Relaxed structures: P63/mmc Mg(10-11) on Pnma Nb2C(011)

7 cells of Mg(10-11) on 2 of Nb2C(011), with [10-1-2] along [01-1]; the film is strained by −0.4% and −0.9% in the plane and +0.5% along its normal. The learned potential PET-MAD placed the film on the substrate, for up to three pairs of terminations. DFT then relaxed up to 6 Å on each side of the interface, with the rest of the substrate held and the rest of the film rigid, and the same atoms of each slab alone.

The interface (40 C, 70 Mg and 80 Nb atoms), relaxed in r2SCAN+rVV10:
190
Lattice="-11.6923 0 0 -5.8461 -10.9507 0 0 0 38.4" pbc="T T F"
Nb -10.692 -3.192 7.241
Nb -4.846 -3.192 7.241
Nb -7.769 -2.276 7.251
Nb -1.922 -2.276 7.251
C -12.575 -4.172 7.536
C -6.729 -4.172 7.536
C -9.65 -1.303 7.532
C -3.804 -1.303 7.532
Nb -14.564 -10.521 8.312
Nb -8.718 -10.521 8.312
Nb -11.639 -5.904 8.312
Nb -5.793 -5.904 8.312
Nb -8.602 -4.967 8.269
Nb -2.756 -4.967 8.269
Nb -11.525 -0.509 8.265
Nb -5.679 -0.509 8.265
C -16.386 -9.566 8.779
C -10.54 -9.566 8.779
C -13.461 -6.859 8.777
C -7.615 -6.859 8.777
Nb -12.442 -8.716 9.423
Nb -6.596 -8.716 9.423
Nb -15.365 -7.71 9.425
Nb -9.519 -7.71 9.425
Nb -12.386 -3.207 9.62
Nb -6.539 -3.207 9.62
Nb -9.467 -2.273 9.62
Nb -3.621 -2.273 9.62
C -8.439 -4.148 10.219
C -2.593 -4.148 10.219
C -11.363 -1.327 10.218
C -5.517 -1.327 10.218
Nb -10.346 -4.989 10.798
Nb -4.499 -4.989 10.798
Nb -7.423 -0.488 10.796
Nb -1.577 -0.488 10.796
Nb -16.195 -10.457 10.856
Nb -10.349 -10.457 10.856
Nb -13.271 -5.973 10.856
Nb -7.425 -5.973 10.856
C -12.254 -9.585 11.421
C -6.408 -9.585 11.421
C -15.176 -6.844 11.421
C -9.33 -6.844 11.421
Nb -14.147 -8.722 12.058
Nb -8.301 -8.722 12.058
Nb -11.223 -7.706 12.06
Nb -5.377 -7.706 12.06
Nb -8.196 -3.233 12.168
Nb -2.35 -3.233 12.168
Nb -11.122 -2.244 12.166
Nb -5.276 -2.244 12.166
C -10.087 -4.114 12.796
C -4.241 -4.114 12.796
C -7.164 -1.361 12.796
C -1.318 -1.361 12.796
Nb -12.014 -10.447 13.415
Nb -6.168 -10.447 13.415
Nb -9.091 -5.979 13.415
Nb -3.245 -5.979 13.415
Nb -11.985 -4.972 13.434
Nb -6.139 -4.972 13.434
Nb -9.062 -0.504 13.434
Nb -3.216 -0.504 13.434
C -13.912 -9.59 14.053
C -8.066 -9.59 14.053
C -10.989 -6.836 14.053
C -5.143 -6.836 14.053
Nb -15.799 -8.719 14.68
Nb -9.955 -8.72 14.683
Nb -12.877 -7.705 14.684
Nb -7.035 -7.702 14.681
Nb -9.842 -3.249 14.785
Nb -3.999 -3.249 14.788
Nb -12.765 -2.227 14.788
Nb -6.917 -2.231 14.789
C -11.739 -4.104 15.423
C -5.895 -4.108 15.43
C -8.816 -1.372 15.425
C -2.975 -1.371 15.426
Nb -13.642 -10.468 16.035
Nb -7.803 -10.466 16.037
Nb -10.718 -5.96 16.035
Nb -4.877 -5.966 16.048
Nb -13.637 -4.975 16.021
Nb -7.794 -4.975 16.027
Nb -10.712 -0.499 16.015
Nb -4.872 -0.497 16.021
C -15.555 -9.615 16.656
C -9.715 -9.612 16.665
C -12.629 -6.811 16.661
C -6.796 -6.815 16.667
Nb -11.605 -8.7 17.275
Nb -5.767 -8.709 17.252
Nb -14.522 -7.725 17.262
Nb -8.697 -7.717 17.275
Nb -11.519 -3.226 17.421
Nb -5.681 -3.228 17.432
Nb -8.607 -2.253 17.427
Nb -2.766 -2.248 17.425
C -13.44 -4.114 18.023
C -7.61 -4.119 18.036
C -10.518 -1.359 18.021
C -4.68 -1.356 18.019
Nb -15.36 -10.472 18.611
Nb -9.525 -10.465 18.619
Nb -12.43 -5.959 18.61
Nb -6.609 -5.961 18.626
Nb -3.601 -5.003 18.64
Nb -6.539 -0.463 18.641
Nb -0.684 -0.468 18.622
Nb -9.472 -5.008 18.654
C -11.388 -9.59 19.277
C -5.54 -9.599 19.252
C -14.281 -6.821 19.27
C -8.477 -6.839 19.28
Nb -4.439 -7.757 19.748
Nb -7.41 -8.699 19.8
Nb -13.231 -8.675 19.86
Nb -10.323 -7.745 19.871
Mg -13.14 -3.163 20.019
Mg -7.343 -3.174 20.067
Mg -10.26 -2.276 20.071
Mg -4.433 -2.251 20.053
Mg -5.242 -5.023 21.192
Mg -8.114 -0.466 21.241
Mg -2.242 -0.436 21.226
Mg -16.95 -10.492 21.271
Mg -11.1 -10.483 21.285
Mg -13.995 -6.038 21.314
Mg -8.202 -5.911 21.287
Mg -11.089 -5.065 21.26
Mg -5.942 -7.721 22.196
Mg -14.808 -8.702 22.65
Mg -8.929 -8.696 22.578
Mg -3.079 -3.325 22.6
Mg -11.947 -7.892 22.739
Mg -9.238 -3.257 23.156
Mg -6.105 -2.987 23.573
Mg -12.344 -1.864 23.655
Mg -3.92 -0.703 23.707
Mg -9.863 -6.125 23.829
Mg -4.077 -5.861 23.789
Mg -9.794 -0.346 23.825
Mg -12.628 -10.836 23.987
Mg -12.564 -4.896 23.98
Mg -6.598 -9.788 24.061
Mg -6.946 -5.959 24.077
Mg -14.265 -9.425 26.062
Mg -8.418 -7.861 26.062
Mg -14.265 -6.297 26.062
Mg -8.418 -4.732 26.062
Mg -2.572 -3.168 26.062
Mg -8.418 -1.604 26.062
Mg -2.572 -0.039 26.062
Mg -11.134 -9.425 26.467
Mg -5.288 -7.861 26.467
Mg -11.134 -6.297 26.467
Mg -5.288 -4.732 26.467
Mg -11.134 -3.168 26.467
Mg -5.288 -1.604 26.467
Mg -11.134 -0.039 26.467
Mg -7.123 -9.425 28.486
Mg -12.97 -7.86 28.486
Mg -7.123 -6.296 28.486
Mg -12.97 -4.732 28.486
Mg -7.123 -3.167 28.486
Mg -1.277 -1.603 28.486
Mg -7.123 -0.038 28.486
Mg -15.693 -9.422 28.904
Mg -9.847 -7.858 28.904
Mg -4.001 -6.294 28.904
Mg -9.847 -4.729 28.904
Mg -4.001 -3.165 28.904
Mg -9.847 -1.601 28.904
Mg -4.001 -0.036 28.904
Mg -11.682 -9.424 30.959
Mg -5.835 -7.86 30.959
Mg -11.682 -6.295 30.959
Mg -5.835 -4.731 30.959
Mg -11.682 -3.167 30.959
Mg -5.835 -1.602 30.959
Mg -11.682 -0.038 30.959
Mg -8.529 -9.423 31.301
Mg -14.375 -7.859 31.301
Mg -8.529 -6.294 31.301
Mg -2.683 -4.73 31.301
Mg -8.529 -3.166 31.301
Mg -2.683 -1.601 31.301
Mg -8.529 -0.037 31.301

The slab of Pnma Nb2C(011) alone (40 C and 80 Nb atoms), relaxed in r2SCAN+rVV10:
120
Lattice="-11.6923 0 0 -5.8461 -10.9507 0 0 0 25.6" pbc="T T F"
Nb -10.692 -3.192 6.621
Nb -4.846 -3.192 6.621
Nb -7.769 -2.276 6.631
Nb -1.922 -2.276 6.631
C -12.575 -4.172 6.916
C -6.729 -4.172 6.916
C -9.65 -1.303 6.913
C -3.804 -1.303 6.913
Nb -8.602 -4.967 7.649
Nb -2.756 -4.967 7.649
Nb -11.525 -0.509 7.646
Nb -5.679 -0.509 7.646
Nb -14.564 -10.521 7.692
Nb -8.718 -10.521 7.692
Nb -11.639 -5.904 7.692
Nb -5.793 -5.904 7.692
C -16.386 -9.566 8.159
C -10.54 -9.566 8.159
C -13.461 -6.859 8.158
C -7.615 -6.859 8.158
Nb -12.442 -8.716 8.804
Nb -6.596 -8.716 8.804
Nb -15.365 -7.71 8.805
Nb -9.519 -7.71 8.805
Nb -12.386 -3.207 9.001
Nb -6.539 -3.207 9.001
Nb -9.467 -2.273 9
Nb -3.621 -2.273 9
C -8.439 -4.148 9.599
C -2.593 -4.148 9.599
C -11.363 -1.327 9.599
C -5.517 -1.327 9.599
Nb -16.195 -10.457 10.236
Nb -10.349 -10.457 10.236
Nb -13.271 -5.973 10.236
Nb -7.425 -5.973 10.236
Nb -10.346 -4.989 10.178
Nb -4.499 -4.989 10.178
Nb -7.423 -0.488 10.176
Nb -1.577 -0.488 10.176
C -12.254 -9.585 10.801
C -6.408 -9.585 10.801
C -15.176 -6.844 10.801
C -9.33 -6.844 10.801
Nb -14.147 -8.722 11.438
Nb -8.301 -8.722 11.438
Nb -11.223 -7.706 11.44
Nb -5.377 -7.706 11.44
Nb -8.196 -3.233 11.548
Nb -2.35 -3.233 11.548
Nb -11.122 -2.244 11.546
Nb -5.276 -2.244 11.546
C -10.087 -4.114 12.176
C -4.241 -4.114 12.176
C -7.164 -1.361 12.176
C -1.318 -1.361 12.176
Nb -12.014 -10.447 12.796
Nb -6.168 -10.447 12.796
Nb -9.091 -5.979 12.796
Nb -3.245 -5.979 12.796
Nb -11.985 -4.972 12.814
Nb -6.139 -4.972 12.814
Nb -9.062 -0.504 12.814
Nb -3.216 -0.504 12.814
C -13.912 -9.59 13.433
C -8.066 -9.59 13.433
C -10.989 -6.836 13.433
C -5.143 -6.836 13.433
Nb -15.807 -8.721 14.059
Nb -9.96 -8.721 14.059
Nb -12.886 -7.704 14.058
Nb -7.04 -7.704 14.058
Nb -9.838 -3.247 14.181
Nb -3.991 -3.247 14.181
Nb -12.761 -2.229 14.177
Nb -6.915 -2.229 14.177
C -11.737 -4.103 14.814
C -5.891 -4.103 14.814
C -8.816 -1.37 14.815
C -2.97 -1.37 14.815
Nb -13.656 -10.47 15.418
Nb -7.81 -10.47 15.418
Nb -10.735 -5.958 15.418
Nb -4.889 -5.958 15.418
Nb -13.641 -4.975 15.402
Nb -7.795 -4.975 15.402
Nb -10.72 -0.498 15.405
Nb -4.873 -0.498 15.405
C -15.559 -9.617 16.019
C -9.713 -9.617 16.019
C -12.636 -6.809 16.018
C -6.79 -6.809 16.018
Nb -11.624 -8.688 16.625
Nb -5.778 -8.688 16.625
Nb -14.548 -7.737 16.621
Nb -8.701 -7.737 16.621
Nb -11.543 -3.225 16.832
Nb -5.697 -3.225 16.832
Nb -8.622 -2.248 16.832
Nb -2.776 -2.247 16.832
C -13.427 -4.064 17.515
C -7.581 -4.064 17.515
C -10.506 -1.406 17.516
C -4.66 -1.406 17.516
Nb -9.431 -5.039 17.897
Nb -3.585 -5.039 17.897
Nb -6.509 -0.433 17.902
Nb -0.663 -0.433 17.902
Nb -15.392 -10.448 17.981
Nb -9.546 -10.448 17.981
Nb -12.468 -5.974 17.981
Nb -6.622 -5.974 17.981
C -11.405 -9.648 18.688
C -5.559 -9.648 18.688
C -14.33 -6.777 18.683
C -8.483 -6.776 18.683
Nb -13.277 -8.646 19.022
Nb -7.431 -8.646 19.022
Nb -10.357 -7.77 19.021
Nb -4.511 -7.77 19.022

The strained slab of P63/mmc Mg(10-11) alone (70 Mg atoms), relaxed in r2SCAN+rVV10:
70
Lattice="-11.6923 0 0 -5.8461 -10.9507 0 0 0 24" pbc="T T F"
Mg -5.17 -9.431 6.963
Mg -11.016 -7.866 6.963
Mg -5.17 -6.302 6.963
Mg -11.016 -4.737 6.963
Mg -5.17 -3.173 6.963
Mg -11.016 -1.609 6.963
Mg -5.17 -0.044 6.963
Mg -13.711 -9.429 7.307
Mg -7.865 -7.865 7.307
Mg -13.711 -6.3 7.307
Mg -7.865 -4.736 7.307
Mg -2.019 -3.171 7.307
Mg -7.865 -1.607 7.307
Mg -2.019 -0.043 7.307
Mg -9.702 -9.431 9.362
Mg -15.548 -7.867 9.362
Mg -9.702 -6.302 9.362
Mg -3.856 -4.738 9.362
Mg -9.702 -3.173 9.362
Mg -3.856 -1.609 9.362
Mg -9.702 -0.044 9.362
Mg -6.577 -9.432 9.777
Mg -12.423 -7.867 9.777
Mg -6.577 -6.303 9.777
Mg -12.423 -4.739 9.777
Mg -6.577 -3.174 9.777
Mg -12.423 -1.61 9.777
Mg -6.577 -0.045 9.777
Mg -14.262 -9.433 11.798
Mg -8.416 -7.869 11.798
Mg -14.262 -6.305 11.798
Mg -8.416 -4.74 11.798
Mg -2.57 -3.176 11.798
Mg -8.416 -1.612 11.798
Mg -2.57 -0.047 11.798
Mg -11.132 -9.433 12.202
Mg -5.286 -7.869 12.202
Mg -11.132 -6.305 12.202
Mg -5.286 -4.74 12.202
Mg -11.132 -3.176 12.202
Mg -5.286 -1.612 12.202
Mg -11.132 -0.047 12.202
Mg -7.121 -9.433 14.222
Mg -12.967 -7.868 14.222
Mg -7.121 -6.304 14.222
Mg -12.967 -4.739 14.222
Mg -7.121 -3.175 14.222
Mg -1.275 -1.611 14.222
Mg -7.121 -0.046 14.222
Mg -15.691 -9.43 14.639
Mg -9.845 -7.866 14.639
Mg -3.999 -6.302 14.639
Mg -9.845 -4.737 14.639
Mg -3.999 -3.173 14.639
Mg -9.845 -1.608 14.639
Mg -3.999 -0.044 14.639
Mg -11.679 -9.432 16.695
Mg -5.833 -7.868 16.695
Mg -11.679 -6.303 16.695
Mg -5.833 -4.739 16.695
Mg -11.679 -3.174 16.695
Mg -5.833 -1.61 16.695
Mg -11.679 -0.046 16.695
Mg -8.527 -9.431 17.037
Mg -14.373 -7.867 17.037
Mg -8.527 -6.302 17.037
Mg -2.681 -4.738 17.037
Mg -8.527 -3.173 17.037
Mg -2.68 -1.609 17.037
Mg -8.527 -0.045 17.037
